Relaxed point defects in AlGaSSe (R3m)

Each is one defect in a periodic cell, named by the atoms that it adds and removes. Nearby atoms may have rearranged, and its site needn't be the most stable one. Unless it was free, the lattice is the bulk crystal's, which may come from another functional.

One S vacancy (Al12Ga12S11Se12, charge -3, atomic moments summing to 0.4 μB), relaxed in r2SCAN+rVV10:
47
Lattice="-5.4911 9.5109 0 -7.3215 2.1135 -7.9542 -9.1519 1.0568 7.9542" pbc="T T T"
Ga -7.296 2.108 -5.575
Ga -9.169 5.251 -5.519
Ga -10.988 8.436 -5.509
Se -14.665 10.598 -4.389
Se -7.3 4.206 -4.31
Se -12.817 7.421 -4.272
Se -9.136 7.377 -4.303
Se -10.979 10.568 -4.29
Se -10.97 4.236 -4.239
S -3.643 2.24 -1.112
S -11.118 8.383 -1.113
S -12.793 5.235 -0.978
S -9.09 5.171 -0.959
S -5.469 5.211 -0.98
S -16.459 5.257 -0.992
S -14.614 8.45 -0.978
S -7.311 8.421 -0.963
S -18.27 8.452 -0.962
S -20.081 11.588 -0.995
S -16.389 11.633 -0.953
Al -10.914 6.334 -0.113
Al -7.272 6.338 -0.116
Al -14.625 6.361 -0.072
Al -16.392 9.518 -0.052
Al -12.749 10.033 -0.08
Al -8.745 2.878 -0.044
Al -5.759 2.904 -0.047
Al -12.75 3.123 -0.037
Al -3.683 6.283 -0.049
Al -10.004 9.986 0.08
Ga -12.78 3.144 2.449
Ga -9.089 3.145 2.416
Ga -5.502 3.168 2.428
Ga -14.636 6.343 2.411
Ga -7.304 6.322 2.376
Ga -10.945 6.355 2.377
Ga -16.457 9.511 2.431
Ga -12.805 9.575 2.388
Ga -9.217 9.558 2.39
Se -12.781 5.289 3.611
Se -9.137 5.293 3.634
Se -14.627 8.443 3.642
Se -10.954 2.104 3.679
Se -10.994 8.434 3.657
Se -7.298 2.114 3.76
Al -11.004 4.192 7.892
Al -14.67 10.488 7.851

One interstitial Ga atom (Al12Ga13S12Se12, charge +3), relaxed in r2SCAN+rVV10:
49
Lattice="-5.4911 9.5109 0 -7.3215 2.1135 -7.9542 -9.1519 1.0568 7.9542" pbc="T T T"
Ga -9.128 5.122 -5.52
Ga -11.102 8.544 -5.507
Ga -7.339 2.103 -5.406
Se -9.077 7.429 -4.483
Se -7.325 4.217 -4.195
Se -10.967 4.254 -4.232
Se -12.779 7.384 -4.228
Se -14.662 10.552 -4.245
Se -10.981 10.566 -4.205
Ga -7.324 8.44 -3.109
S -14.593 8.413 -1.119
S -16.474 11.684 -1.117
S -7.312 2.115 -1.036
S -3.664 2.086 -1.033
S -16.48 5.259 -1.042
S -12.808 5.282 -0.995
S -9.149 5.304 -1.029
S -5.513 5.293 -1.027
S -10.965 8.446 -1.024
S -20.153 11.627 -1.023
S -7.327 8.444 -0.8
Al -16.473 9.507 -0.399
Al -12.807 3.161 -0.079
Al -9.145 3.172 -0.101
Al -5.481 3.173 -0.058
Al -14.649 6.337 -0.082
Al -12.813 9.509 -0.098
Al -10.98 6.341 -0.015
Al -16.358 3.239 0.061
Al -7.331 6.182 0.075
Al -9.286 9.577 0.069
Ga -16.444 9.512 2.032
Ga -12.934 3.187 2.428
Ga -9.001 3.228 2.414
Ga -5.434 3.197 2.443
Ga -14.693 6.202 2.43
Ga -12.7 9.611 2.413
Ga -10.977 6.336 2.467
Ga -9.184 9.514 2.548
Ga -7.337 6.302 2.557
Se -10.957 2.038 3.508
Se -14.688 8.486 3.515
Se -7.269 2.141 3.69
Se -9.184 5.244 3.735
Se -12.822 5.27 3.674
Se -11.03 8.44 3.718
S -11.055 6.297 6.874
Al -10.985 4.203 7.886
Al -12.831 7.399 7.897

One interstitial Ga atom (Al12Ga13S12Se12, charge -1), relaxed in r2SCAN+rVV10:
49
Lattice="-5.4911 9.5109 0 -7.3215 2.1135 -7.9542 -9.1519 1.0568 7.9542" pbc="T T T"
Ga -9.187 5.29 -5.557
Ga -7.36 2.126 -5.5
Ga -11.256 8.379 -5.431
Se -9.231 7.414 -4.389
Se -10.99 4.212 -4.309
Se -7.364 4.251 -4.307
Se -14.639 10.545 -4.27
Se -11.043 10.569 -4.28
Se -12.979 7.3 -4.143
S -14.632 8.332 -1.105
S -16.501 11.654 -1.133
S -3.716 2.025 -0.99
S -7.302 2.079 -1.017
S -12.831 5.19 -1.009
S -9.188 5.227 -0.982
S -5.515 5.271 -0.987
S -11.055 8.392 -0.99
S -7.388 8.39 -0.969
S -20.222 11.588 -1.025
Al -16.526 9.468 -0.331
Al -1.873 3.099 -0.077
Al -14.659 6.249 -0.091
Al -12.86 3.013 -0.02
Al -9.165 3.027 -0.024
Al -5.513 3.171 -0.034
Al -11.026 6.281 -0.033
Al -7.363 6.263 -0.006
Al -9.24 9.421 -0.009
Al -12.936 9.52 0.048
Al -5.55 9.464 -0.032
Al -20.097 9.537 0.06
Ga -17.819 10.038 1.746
Ga -15.177 10.031 1.727
Ga -12.908 3.243 2.425
Ga -9.113 3.193 2.424
Ga -14.683 6.334 2.399
Ga -5.522 3.154 2.462
Ga -11.027 6.295 2.477
Ga -7.393 6.285 2.499
Ga -12.616 9.388 2.513
Ga -9.168 9.462 2.483
Se -11.03 2.005 3.488
Se -14.644 8.456 3.564
Se -7.32 2.052 3.672
Se -9.224 5.246 3.74
Se -12.885 5.306 3.719
Se -10.871 8.342 3.814
S -9.202 3.096 6.902
S -11.101 6.227 6.853

One interstitial Ga atom (Al12Ga13S12Se12, charge -3), loosely relaxed in r2SCAN+rVV10:
49
Lattice="-5.4911 9.5109 0 -7.3215 2.1135 -7.9542 -9.1519 1.0568 7.9542" pbc="T T T"
Al -7.366 2.209 -7.878
Ga -8.954 3.864 -6.168
Ga -10.315 6.151 -6.154
Ga -7.164 1.975 -5.387
Ga -11.061 8.665 -5.377
Se -10.932 4.301 -4.425
Se -7.337 4.203 -4.296
Se -9.208 7.406 -4.299
Se -12.86 7.398 -4.231
Se -14.659 10.554 -4.248
Se -10.902 10.612 -3.942
S -9.178 5.168 -1.11
S -16.37 5.327 -1.072
S -11.128 8.551 -1.082
S -7.195 8.561 -1.11
S -3.727 2.061 -0.998
S -7.344 2.167 -0.969
S -18.33 8.568 -1.048
S -12.738 5.319 -0.86
S -5.603 5.395 -0.889
S -14.677 8.512 -0.947
S -20.169 11.639 -0.942
S -16.524 11.658 -0.904
Al -12.905 3.226 0.021
Al -9.154 3.197 -0.011
Al -5.403 3.299 -0.017
Al -14.574 6.352 -0.044
Al -7.725 6.608 0.026
Al -9.141 9.17 -0.032
Al -16.522 9.541 -0.009
Al -12.835 9.598 -0.017
Al -3.752 6.31 0.085
Al -10.454 6.679 0.119
Ga -5.616 3.187 2.428
Ga -14.702 6.338 2.441
Ga -7.361 6.342 2.447
Ga -9.18 9.451 2.381
Ga -12.897 3.176 2.532
Ga -9.167 3.206 2.483
Ga -11.02 6.377 2.481
Ga -16.54 9.515 2.468
Ga -12.852 9.541 2.478
Se -10.999 2.135 3.677
Se -12.853 5.324 3.702
Se -9.192 5.297 3.732
Se -14.693 8.46 3.67
Se -11.021 8.511 3.718
Se -7.379 2.115 3.751
Al -11.016 4.236 7.68

One interstitial Ga atom (Al12Ga13S12Se12, charge +2, atomic moments summing to 0.6 μB), loosely relaxed in r2SCAN+rVV10:
49
Lattice="-5.4911 9.5109 0 -7.3215 2.1135 -7.9542 -9.1519 1.0568 7.9542" pbc="T T T"
Ga -10.967 8.553 -5.66
Ga -9.074 5.23 -5.648
Ga -7.312 2.11 -5.513
Se -12.794 7.386 -4.484
Se -9.147 7.397 -4.476
Se -10.968 4.256 -4.419
Se -7.345 4.224 -4.284
Se -10.99 10.533 -4.274
Se -14.63 10.581 -4.248
Ga -10.985 6.395 -2.908
S -7.354 2.081 -1.061
S -3.667 2.08 -1.071
S -16.436 5.27 -1.072
S -18.286 8.453 -1.066
S -20.128 11.658 -1.082
S -5.521 5.289 -1.043
S -14.629 8.436 -1.041
S -7.318 8.459 -1.026
S -16.477 11.635 -1.026
S -12.773 5.298 -0.91
S -9.194 5.291 -0.915
S -10.982 8.393 -0.909
Al -5.51 3.144 -0.15
Al -16.456 9.509 -0.1
Al -12.82 3.128 -0.014
Al -9.151 3.123 -0.015
Al -14.669 6.351 -0.016
Al -7.308 6.367 -0.047
Al -12.851 9.515 -0.011
Al -9.121 9.52 -0.042
Al -10.988 6.321 0.201
Ga -5.557 3.098 2.315
Ga -16.323 9.588 2.404
Ga -12.815 3.161 2.483
Ga -9.145 3.176 2.477
Ga -14.646 6.34 2.477
Ga -7.46 6.413 2.453
Ga -9.166 9.39 2.456
Ga -12.809 9.507 2.486
Ga -11.01 6.314 2.647
Se -10.969 2.112 3.696
Se -7.297 2.127 3.68
Se -14.634 8.451 3.707
Se -12.868 5.249 3.751
Se -9.124 5.26 3.756
Se -10.985 8.475 3.75
Al -10.963 4.205 7.791
Al -12.806 7.425 7.783
Al -9.131 1.065 7.896

One interstitial Al atom (Al13Ga12S12Se12, charge +1), loosely relaxed in r2SCAN+rVV10:
49
Lattice="-5.4911 9.5109 0 -7.3215 2.1135 -7.9542 -9.1519 1.0568 7.9542" pbc="T T T"
Ga -12.724 9.418 -6.32
Ga -7.251 2.345 -5.527
Ga -9.09 5.238 -5.508
Al -10.656 8.291 -5.357
Se -12.744 7.377 -4.391
Se -14.55 10.516 -4.386
Se -10.915 10.526 -4.375
Se -10.915 4.179 -4.291
Se -7.243 4.286 -4.194
Se -8.947 7.278 -4.143
S -3.579 2.077 -1.058
S -18.208 8.387 -1.085
S -7.265 2.066 -1.047
S -16.403 5.248 -1.05
S -9.109 5.227 -1.032
S -5.413 5.217 -1.02
S -12.748 5.262 -1.034
S -14.566 8.413 -1.021
S -10.926 8.411 -1.045
S -7.278 8.432 -1.033
S -20.025 11.587 -1.038
S -16.389 11.558 -1.037
Al -12.712 3.141 -0.091
Al -5.421 3.101 -0.089
Al -14.583 6.301 -0.054
Al -7.264 6.29 -0.111
Al -16.412 9.446 -0.06
Al -12.739 9.477 -0.051
Al -9.107 9.488 -0.08
Al -9.086 3.115 -0.047
Al -10.922 6.307 -0.046
Al -20.008 9.451 -0.042
Ga -5.417 3.083 2.391
Ga -12.697 3.154 2.392
Ga -7.548 6.166 2.434
Ga -14.566 6.335 2.441
Ga -16.368 9.456 2.443
Ga -12.71 9.497 2.437
Ga -9.115 9.485 2.402
Ga -9.103 3.099 2.451
Ga -10.957 6.313 2.453
Se -10.933 2.05 3.666
Se -7.239 2.1 3.666
Se -12.77 5.236 3.661
Se -14.52 8.439 3.663
Se -10.894 8.423 3.672
Se -9.207 5.178 3.768
Al -14.557 10.523 7.845
Al -10.903 4.193 7.885

One interstitial Al atom (Al13Ga12S12Se12, charge +3), relaxed in r2SCAN+rVV10:
49
Lattice="-5.4911 9.5109 0 -7.3215 2.1135 -7.9542 -9.1519 1.0568 7.9542" pbc="T T T"
Ga -9.123 5.134 -5.519
Ga -11.098 8.542 -5.51
Ga -7.346 2.095 -5.425
Se -9.09 7.426 -4.418
Se -7.325 4.206 -4.206
Se -10.969 4.252 -4.249
Se -12.78 7.386 -4.23
Se -14.663 10.55 -4.246
Se -10.989 10.565 -4.211
Al -7.316 8.439 -3.154
S -14.597 8.419 -1.105
S -16.477 11.676 -1.106
S -7.313 2.119 -1.04
S -3.658 2.091 -1.032
S -16.479 5.263 -1.046
S -12.809 5.285 -0.989
S -9.148 5.286 -1.031
S -5.508 5.291 -1.027
S -10.98 8.446 -1.024
S -20.149 11.627 -1.034
S -7.328 8.445 -0.873
Al -16.473 9.507 -0.375
Al -12.809 3.161 -0.075
Al -9.146 3.16 -0.089
Al -5.482 3.17 -0.058
Al -14.653 6.339 -0.077
Al -12.818 9.52 -0.088
Al -16.362 3.235 0.04
Al -10.972 6.339 -0.02
Al -7.331 6.188 0.057
Al -9.284 9.572 0.05
Ga -16.46 9.521 2.066
Ga -12.937 3.187 2.432
Ga -9.009 3.217 2.423
Ga -5.443 3.199 2.44
Ga -14.69 6.203 2.432
Ga -12.693 9.605 2.419
Ga -10.982 6.337 2.459
Ga -7.327 6.311 2.539
Ga -9.173 9.51 2.53
Se -10.964 2.051 3.572
Se -14.681 8.483 3.554
Se -7.27 2.135 3.696
Se -12.82 5.271 3.68
Se -9.178 5.256 3.715
Se -11.012 8.437 3.714
S -11.047 6.303 6.881
Al -10.98 4.207 7.89
Al -12.828 7.402 7.897

One interstitial Al atom (Al13Ga12S12Se12, charge -1), relaxed in r2SCAN+rVV10:
49
Lattice="-5.4911 9.5109 0 -7.3215 2.1135 -7.9542 -9.1519 1.0568 7.9542" pbc="T T T"
Ga -9.191 5.277 -5.567
Ga -7.358 2.123 -5.508
Ga -11.279 8.375 -5.447
Se -9.244 7.406 -4.384
Se -10.988 4.21 -4.305
Se -7.368 4.248 -4.308
Se -14.635 10.543 -4.269
Se -11.035 10.566 -4.285
Se -12.98 7.296 -4.142
S -16.49 11.658 -1.153
S -14.656 8.344 -1.076
S -3.719 2.022 -0.989
S -7.292 2.081 -1.018
S -12.836 5.168 -0.989
S -9.184 5.233 -0.982
S -5.488 5.284 -0.969
S -11.057 8.386 -0.988
S -7.392 8.386 -0.967
Al -16.579 9.486 -0.316
Al -1.873 3.094 -0.088
Al -14.659 6.246 -0.092
Al -12.866 2.941 -0.014
Al -9.161 3.035 -0.044
Al -5.508 3.184 -0.035
Al -11.036 6.271 -0.034
Al -7.348 6.258 -0.007
Al -9.243 9.419 -0.007
Al -12.934 9.521 0.044
Al -5.551 9.461 -0.04
Al -20.012 9.582 0.067
Ga -15.155 10.036 1.696
Al -17.797 10.061 1.863
Ga -9.107 3.189 2.407
Ga -12.923 3.286 2.417
Ga -14.689 6.337 2.397
Ga -5.522 3.147 2.46
Ga -11.025 6.296 2.476
Ga -7.397 6.282 2.499
Ga -12.61 9.383 2.511
Ga -9.168 9.459 2.486
Se -11.051 2.012 3.485
Se -14.651 8.464 3.552
Se -7.326 2.049 3.67
Se -9.229 5.234 3.739
Se -12.887 5.324 3.731
Se -10.867 8.339 3.819
S -11.1 6.207 6.826
S -9.203 3.092 6.9
S -12.916 9.483 6.896

One interstitial Al atom (Al13Ga12S12Se12, charge -3), relaxed in r2SCAN+rVV10:
49
Lattice="-5.4911 9.5109 0 -7.3215 2.1135 -7.9542 -9.1519 1.0568 7.9542" pbc="T T T"
Al -7.355 2.152 -7.851
Ga -9.022 3.984 -6.074
Al -10.915 6.081 -5.977
Ga -10.951 8.791 -5.493
Ga -7.242 2.024 -5.374
Se -10.883 4.247 -4.369
Se -12.754 7.388 -4.406
Se -9.275 7.359 -4.424
Se -7.302 4.244 -4.289
Se -14.684 10.591 -4.168
Se -10.96 10.628 -3.941
S -3.579 2.056 -1.185
S -5.485 5.38 -1.128
S -18.194 8.583 -1.095
S -7.279 2.108 -0.989
S -16.407 5.294 -0.97
S -14.583 8.461 -0.964
S -10.916 2.213 -0.898
S -12.772 5.273 -0.894
S -9.175 5.314 -0.946
S -7.25 8.387 -0.922
S -10.907 8.469 -0.948
S -20.13 11.621 -0.945
Al -5.212 3.287 -0.123
Al -16.417 9.595 -0.05
Al -12.841 3.116 0.047
Al -3.628 6.18 0.029
Al -14.627 6.335 -0.009
Al -10.95 6.392 0.04
Al -12.733 9.543 -0.038
Al -8.943 3.274 0.142
Al -7.291 6.208 0.052
Al -8.929 9.594 0.058
Ga -6.587 3.729 1.819
Ga -16.557 9.479 2.427
Ga -12.824 9.552 2.445
Ga -14.648 6.343 2.469
Ga -10.988 6.386 2.525
Ga -7.366 6.411 2.486
Ga -9.234 9.485 2.487
Ga -12.88 3.134 2.57
Ga -9.313 3.122 2.566
Se -7.301 2.17 3.616
Se -14.675 8.486 3.644
Se -12.807 5.302 3.714
Se -9.174 5.297 3.739
Se -11.094 2.016 3.799
Se -11.069 8.476 3.765
Al -11.1 4.385 7.882

One interstitial Al atom (Al13Ga12S12Se12, charge +2, atomic moments summing to 0.4 μB), loosely relaxed in r2SCAN+rVV10:
49
Lattice="-5.4911 9.5109 0 -7.3215 2.1135 -7.9542 -9.1519 1.0568 7.9542" pbc="T T T"
Ga -9.115 5.158 -5.517
Ga -11.054 8.534 -5.516
Ga -7.347 2.096 -5.407
Se -9.076 7.423 -4.385
Se -7.307 4.22 -4.221
Se -10.962 4.256 -4.243
Se -12.763 7.389 -4.24
Se -14.68 10.546 -4.224
Se -10.98 10.569 -4.221
S -16.493 5.261 -1.068
S -12.774 5.304 -1.069
S -14.598 8.416 -1.09
S -20.158 11.605 -1.076
S -16.493 11.676 -1.099
S -7.319 2.119 -1.037
S -3.668 2.089 -1.004
S -9.135 5.296 -1.01
S -5.515 5.29 -1.011
S -10.959 8.449 -1.022
S -7.307 8.464 -0.764
Al -16.479 9.507 -0.355
Al -12.859 3.2 -0.112
Al -9.158 3.161 -0.082
Al -14.634 6.288 -0.111
Al -12.805 9.513 -0.09
Al -5.493 3.169 -0.041
Al -10.973 6.341 -0.03
Al -16.284 3.27 0.088
Al -7.325 6.21 0.088
Al -9.275 9.568 0.088
Ga -16.477 9.505 2.083
Ga -12.993 3.243 2.354
Ga -9.053 3.196 2.421
Ga -14.665 6.153 2.359
Ga -12.712 9.581 2.409
Ga -5.459 3.185 2.456
Ga -10.982 6.338 2.459
Ga -7.331 6.304 2.561
Ga -9.195 9.507 2.557
Se -11.023 2.065 3.511
Se -14.684 8.443 3.492
Se -7.292 2.122 3.689
Se -9.188 5.237 3.719
Se -12.82 5.273 3.665
Se -11.037 8.432 3.73
Al -16.382 9.546 4.86
S -11.046 6.297 6.864
Al -10.977 4.21 7.891
Al -12.821 7.399 7.888

One interstitial Al atom (Al13Ga12S12Se12, charge -2, atomic moments summing to 0.4 μB), relaxed in r2SCAN+rVV10:
49
Lattice="-5.4911 9.5109 0 -7.3215 2.1135 -7.9542 -9.1519 1.0568 7.9542" pbc="T T T"
Al -7.359 2.202 -7.86
Ga -9.025 3.997 -5.989
Al -10.908 6.017 -5.93
Ga -10.962 8.723 -5.507
Ga -7.246 2.055 -5.384
Se -9.279 7.335 -4.421
Se -12.754 7.395 -4.356
Se -10.901 4.207 -4.319
Se -7.279 4.246 -4.247
Se -14.682 10.59 -4.198
Se -10.946 10.602 -4.034
S -3.628 2.049 -1.188
S -5.461 5.397 -1.111
S -18.236 8.557 -1.064
S -7.249 2.114 -0.986
S -16.439 5.343 -0.971
S -14.594 8.475 -0.978
S -10.925 8.453 -0.972
S -20.13 11.682 -0.961
S -10.906 2.2 -0.916
S -12.774 5.29 -0.927
S -9.135 5.302 -0.932
S -7.261 8.429 -0.914
Al -5.252 3.298 -0.11
Al -1.973 3.266 -0.071
Al -16.432 9.58 -0.051
Al -12.809 3.153 0.025
Al -7.27 6.258 0.046
Al -14.624 6.357 -0.012
Al -10.944 6.375 0.026
Al -12.74 9.537 -0.036
Al -9.017 9.572 0.019
Al -8.958 3.24 0.123
Ga -6.55 3.705 1.91
Ga -16.555 9.466 2.425
Ga -12.846 3.156 2.537
Ga -14.645 6.344 2.469
Ga -10.977 6.366 2.512
Ga -7.35 6.396 2.495
Ga -12.816 9.549 2.452
Ga -9.243 9.476 2.471
Ga -9.277 3.117 2.57
Se -14.671 8.485 3.644
Se -7.302 2.147 3.672
Se -12.801 5.302 3.707
Se -9.16 5.288 3.739
Se -11.081 2.021 3.774
Se -11.051 8.455 3.751
Al -12.783 7.373 7.931

One interstitial Se atom (Al12Ga12S12Se13, charge +2), relaxed in r2SCAN+rVV10:
49
Lattice="-5.4911 9.5109 0 -7.3215 2.1135 -7.9542 -9.1519 1.0568 7.9542" pbc="T T T"
Se -10.385 6.757 -6.729
Ga -7.431 2.026 -5.533
Ga -9.249 5.35 -4.551
Ga -10.955 8.283 -4.586
Se -7.257 4.171 -4.355
Se -10.976 10.603 -4.365
Se -11.181 4.122 -4.177
Se -14.681 10.537 -4.246
Se -13.004 7.276 -4.123
Se -8.885 7.525 -3.718
S -5.58 5.255 -1.177
S -7.31 2.128 -1.117
S -3.74 2.08 -1.132
S -12.845 5.269 -1.078
S -16.458 11.631 -1.057
S -9.154 5.28 -0.981
S -14.631 8.472 -1.045
S -10.994 8.457 -1.011
S -7.312 8.468 -1.023
S -16.544 5.327 -0.879
S -20.135 11.562 -0.908
Al -16.511 9.496 -0.161
Al -9.114 3.13 -0.079
Al -12.769 3.178 -0.078
Al -5.502 3.192 -0.06
Al -11.027 6.324 -0.067
Al -14.614 6.379 -0.073
Al -7.299 6.357 -0.068
Al -9.145 9.518 -0.071
Al -12.821 9.572 -0.084
Al -5.537 9.483 -0.016
Ga -9.136 3.113 2.397
Ga -5.638 3.114 2.44
Ga -12.745 3.191 2.387
Ga -11.022 6.323 2.405
Ga -14.582 6.374 2.391
Ga -7.328 6.354 2.42
Ga -16.514 9.493 2.4
Ga -9.144 9.47 2.412
Ga -12.841 9.555 2.394
Se -10.983 2.1 3.626
Se -9.165 5.247 3.561
Se -14.653 8.456 3.607
Se -11.018 8.459 3.577
Se -7.404 2.066 3.741
Se -12.832 5.261 3.664
S -10.779 6.459 6.299
Al -11.113 4.452 7.344
Al -12.704 7.193 7.311

One interstitial Se atom (Al12Ga12S12Se13, charge +4), loosely relaxed in r2SCAN+rVV10:
49
Lattice="-5.4911 9.5109 0 -7.3215 2.1135 -7.9542 -9.1519 1.0568 7.9542" pbc="T T T"
Se -10.945 6.365 -6.839
Ga -7.435 2.049 -5.645
Se -14.717 10.52 -4.47
Se -7.224 4.131 -4.371
Se -11.008 10.725 -4.356
Ga -9.194 5.303 -4.309
Ga -11.001 8.443 -4.153
Se -10.998 3.912 -3.929
Se -13.108 7.524 -3.904
Se -8.875 7.551 -3.862
Ga -12.947 5.197 -3.715
S -3.635 1.99 -1.508
S -5.58 5.373 -1.514
S -12.856 5.255 -1.139
S -9.148 5.268 -1.095
S -11.001 8.461 -1.127
S -7.293 8.467 -1.088
S -14.604 8.517 -1.032
S -16.395 11.631 -1.047
S -7.18 2.191 -0.942
S -16.549 5.349 -0.938
S -20.106 11.518 -0.93
Al -5.235 3.321 -0.573
Al -7.26 6.327 -0.235
Al -16.491 9.509 -0.179
Al -9.136 9.558 -0.238
Al -12.753 3.11 -0.101
Al -9.085 3.176 -0.051
Al -10.978 6.342 -0.148
Al -14.668 6.413 -0.103
Al -12.775 9.561 -0.051
Ga -11.001 6.344 2.338
Ga -7.353 6.294 2.256
Ga -14.596 6.374 2.349
Ga -16.478 9.535 2.313
Ga -9.22 9.486 2.256
Ga -12.746 3.201 2.351
Ga -9.139 3.185 2.414
Ga -12.795 9.505 2.417
Se -9.146 5.305 3.545
Se -10.991 2.105 3.577
Se -12.8 5.294 3.575
Se -14.682 8.453 3.556
Se -10.967 8.451 3.571
Se -7.61 1.943 3.908
S -10.815 6.437 6.429
Al -11.173 4.383 7.353
Al -12.772 7.149 7.366
Al -14.652 10.556 7.843

One interstitial Se atom (Al12Ga12S12Se13, charge -2), loosely relaxed in r2SCAN+rVV10:
49
Lattice="-5.4911 9.5109 0 -7.3215 2.1135 -7.9542 -9.1519 1.0568 7.9542" pbc="T T T"
S -13.662 11.491 -6.951
Ga -9.121 5.209 -5.68
Ga -11.09 8.503 -5.72
Ga -7.504 2.107 -4.84
Se -10.977 4.148 -4.492
Se -12.863 7.391 -4.469
Se -9.29 7.365 -4.546
Se -10.95 10.513 -4.297
Se -7.338 4.389 -4.174
Se -14.899 10.382 -4.032
Se -7.622 8.198 -1.619
S -12.71 5.34 -1.218
S -7.336 2.083 -1.08
S -5.511 5.212 -1.076
S -18.339 8.413 -1.076
S -11.059 8.467 -1.071
S -16.525 11.6 -1.074
S -3.637 2.04 -1.014
S -9.199 5.144 -1.04
S -14.654 8.44 -1.047
Al -12.96 3.272 -0.162
Al -14.602 6.195 -0.159
Al -10.969 6.35 -0.167
Al -7.38 6.363 -0.201
Al -9.054 9.349 -0.154
Al -9.215 3.068 -0.095
Al -5.48 3.117 -0.127
Al -15.567 3.723 -0.056
Al -16.5 9.493 -0.149
Al -12.86 9.486 -0.099
Ga -5.53 3.126 2.333
Ga -12.844 3.157 2.294
Ga -14.675 6.302 2.312
Ga -11.043 6.315 2.315
Ga -7.411 6.367 2.322
Ga -16.526 9.488 2.334
Ga -9.206 3.085 2.378
Ga -9.197 9.346 2.351
Ga -12.879 9.494 2.375
Se -9.226 5.229 3.524
Se -11.034 2.057 3.602
Se -7.332 2.096 3.603
Se -12.854 5.247 3.55
Se -14.702 8.442 3.579
Se -11.083 8.393 3.588
S -9.1 3.365 6.565
S -12.726 9.427 6.61
Al -12.851 7.449 7.719
Al -10.878 4.133 7.758

One interstitial Se atom (Al12Ga12S12Se13, charge -4), relaxed in r2SCAN+rVV10:
49
Lattice="-5.4911 9.5109 0 -7.3215 2.1135 -7.9542 -9.1519 1.0568 7.9542" pbc="T T T"
Ga -9.12 5.055 -5.677
Ga -11.143 8.584 -5.697
Ga -7.203 2.181 -5.46
Se -9.272 7.315 -4.829
Se -10.987 4.184 -4.383
Se -12.848 7.417 -4.411
Se -14.636 10.564 -4.37
Se -7.33 4.305 -4.182
Se -10.902 10.506 -4.207
Se -8.997 7.529 -1.778
S -16.454 5.45 -1.188
S -19.975 11.547 -1.221
S -12.598 5.416 -1.105
S -7.443 2.053 -0.952
S -3.735 2.071 -1.046
S -5.566 5.229 -1.047
S -18.394 8.391 -0.93
S -14.759 8.381 -0.935
S -16.586 11.555 -0.942
S -9.137 4.831 -0.725
S -11.373 8.723 -0.657
S -6.692 8.786 -0.484
Al -10.716 6.509 -0.317
Al -7.416 6.507 -0.251
Al -9.04 9.359 -0.218
Al -5.588 3.108 -0.075
Al -16.529 9.476 -0.065
Al -13.044 3.413 -0.029
Al -14.55 6.015 -0.019
Al -15.777 3.555 0.105
Al -9.283 2.858 0.162
Al -13.18 9.577 0.176
Ga -10.928 6.37 2.207
Ga -7.383 6.364 2.26
Ga -9.153 9.456 2.283
Ga -12.784 3.147 2.423
Ga -5.527 3.143 2.414
Ga -14.657 6.354 2.436
Ga -16.409 9.533 2.406
Ga -9.191 3.045 2.612
Ga -12.958 9.553 2.626
Se -12.741 5.318 3.567
Se -9.169 5.287 3.578
Se -10.995 8.441 3.568
Se -11.038 2.017 3.813
Se -7.271 2.155 3.836
Se -14.746 8.428 3.826
Al -10.983 4.099 7.781
Al -12.918 7.456 7.759

One interstitial Se atom (Al12Ga12S12Se13, charge -1, atomic moments summing to 0.4 μB), loosely relaxed in r2SCAN+rVV10:
49
Lattice="-5.4911 9.5109 0 -7.3215 2.1135 -7.9542 -9.1519 1.0568 7.9542" pbc="T T T"
S -13.599 11.423 -6.875
Ga -11.085 8.504 -5.682
Ga -9.131 5.201 -5.649
Ga -7.477 2.09 -4.753
Se -10.99 4.147 -4.472
Se -12.871 7.393 -4.459
Se -9.281 7.357 -4.525
Se -10.925 10.494 -4.232
Se -7.344 4.387 -4.144
Se -14.912 10.387 -4.022
Se -7.553 8.263 -1.611
S -12.779 5.297 -1.165
S -7.324 2.089 -1.099
S -9.208 5.182 -1.081
S -5.508 5.241 -1.068
S -18.34 8.415 -1.076
S -14.65 8.443 -1.061
S -11.052 8.446 -1.094
S -16.49 11.599 -1.078
S -3.641 2.05 -1.016
Al -12.864 3.188 -0.18
Al -15.715 3.619 -0.245
Al -14.639 6.281 -0.165
Al -10.985 6.339 -0.166
Al -7.385 6.392 -0.208
Al -9.062 9.358 -0.168
Al -9.173 3.114 -0.115
Al -5.481 3.135 -0.125
Al -16.504 9.482 -0.142
Al -12.832 9.494 -0.114
Ga -5.529 3.132 2.336
Ga -12.895 3.154 2.312
Ga -14.703 6.283 2.334
Ga -11.047 6.313 2.314
Ga -7.415 6.37 2.322
Ga -9.191 9.36 2.345
Ga -16.54 9.478 2.328
Ga -9.189 3.113 2.352
Ga -12.864 9.504 2.355
Se -11.043 2.079 3.541
Se -12.866 5.246 3.546
Se -9.232 5.234 3.528
Se -14.695 8.435 3.539
Se -7.344 2.097 3.592
Se -11.082 8.395 3.575
S -9.101 3.351 6.566
S -12.677 9.438 6.593
Al -10.908 4.14 7.786
Al -12.852 7.44 7.756
